Relaxed crystal structures

Nd2Hf2O7 (Fd-3m), relaxed in HSE06:
{"group": "Fd-3m", "origin": 2, "cell": {"a": 10.664}, "sites": [["Nd", "16c", 0, 0, 0], ["Hf", "16d", 0.5, 0.5, 0.5], ["O", "8a", 0.125, 0.125, 0.125], ["O", "48f", 0.4172, 0.125, 0.125]]}

Sr2HfO4 (P42/ncm), relaxed in HSE06:
{"group": "P4_2/ncm", "origin": 2, "cell": {"a": 5.832, "c": 12.528}, "sites": [["Sr", "8i", 0.0156, 0.0156, 0.1487], ["Hf", "4c", 0, 0, 0.5], ["O", "4a", 0.75, 0.25, 0], ["O", "4e", 0.25, 0.25, 0.4722], ["O", "8i", 0.0467, 0.0467, 0.6637]]}

Ca2Hf7O16 (R-3), relaxed in HSE06:
{"group": "R-3", "cell": {"a": 6.329, "c": 26.384}, "sites": [["Ca", "6c", 0, 0, 0.3334], ["Hf", "3a", 0, 0, 0], ["Hf", "18f", 0.0016, 0.3721, 0.8859], ["O", "6c", 0, 0, 0.238], ["O", "6c", 0, 0, 0.4265], ["O", "18f", 0.0076, 0.2877, 0.9595], ["O", "18f", 0.0135, 0.2887, 0.1362]]}

Er2Hf2O7 (Fd-3m), relaxed in HSE06:
{"group": "Fd-3m", "origin": 2, "cell": {"a": 10.394}, "sites": [["Er", "16c", 0, 0, 0], ["Hf", "16d", 0.5, 0.5, 0.5], ["O", "8a", 0.125, 0.125, 0.125], ["O", "48f", 0.4099, 0.125, 0.125]]}
